Crystal record: CaLi2SiTe4 (I-42m)

CaLi2SiTe4 was derived from MgCu2SiTe4 (I-42m; itself a constructed crystal) by replacing Cu by Li, then replacing Mg by Ca.

Method
GPAW relaxed the cell in PBEsol, with GPAW's PBE PAW data sets, plane waves to 550 eV, Gaussian smearing of 0.02 eV. That geometry also served for the hybrid HSE06 (VASP) and TASK (VASP). A copy was also relaxed with the machine-learned potential PET-OMat-S.

Computing times, on virtual CPUs of a shared Intel Xeon server
Method | k-points | One run
PBEsol (GPAW) | 6×6×6 | 86 s on 2 CPUs
TASK (VASP) | 6×6×6 | not given
r2SCANh (VASP) | 3×3×3 | not given
HSE06 (VASP) | 3×3×3 | not given
PET-OMat-S | n/a | under 1 s on 1 CPU
One run is the wall time to compute the 8-atom cell from scratch, at fixed geometry with those k-points, plus any analysis of its bands, orbitals and charges, which differs between methods. Semilocal runs correct the energies, forces and stresses of HSE06 (VASP) for a coarse k-mesh, and a single run's time leaves them out.

The cell's proportions changed by 87% as it relaxed. Spin-orbit coupling is left out of the properties listed below, though the crystal holds Te. TASK is a meta-GGA for band gaps, whose exchange depends strongly on the kinetic energy density, with LDA correlation. The HSE06 k-mesh is coarse, which can put its gap about 0.05 eV off.

Structure
data_CaLi2SiTe4
_symmetry_space_group_name_H-M 'I-42m'
_symmetry_Int_Tables_number 121
_cell_length_a 7.468
_cell_length_b 7.468
_cell_length_c 7.997
_cell_angle_alpha 90
_cell_angle_beta 90
_cell_angle_gamma 90
loop_
_atom_site_label
_atom_site_fract_x
_atom_site_fract_y
_atom_site_fract_z
Ca1 0 0 0
Si1 0 0 0.5
Li1 0 0.5 0.25
Te1 0.3038 0.3038 0.178

Li has 4 Te at 2.76 Å; Ca has 8 Te at 3.30 to 3.51 Å; Si has 4 Te at 2.51 Å.

Properties
Property | PBEsol | HSE06 | PET-OMat-S | TASK
Band gap (eV) | 0.34 | 1.06 | n/a | 1.40
Formation energy (eV/atom) | −0.772 | n/a | −0.795 | n/a
Volume per atom (Å³) | 27.87 | n/a | 29.26 | n/a
Bulk modulus (GPa) | 29 | n/a | 25 | n/a
Harmonic-mean electron mass (m_e) | 0.300 | 0.295 | n/a | 0.329
Harmonic-mean hole mass (m_e) | 0.37 | 0.37 | n/a | 0.41

In PBEsol the gap is direct; the valence edge is mainly Te p; the conduction edge is mainly Si s and Te p.

Stability
At 0 K, PBEsol finds no imaginary vibration at the zone centre.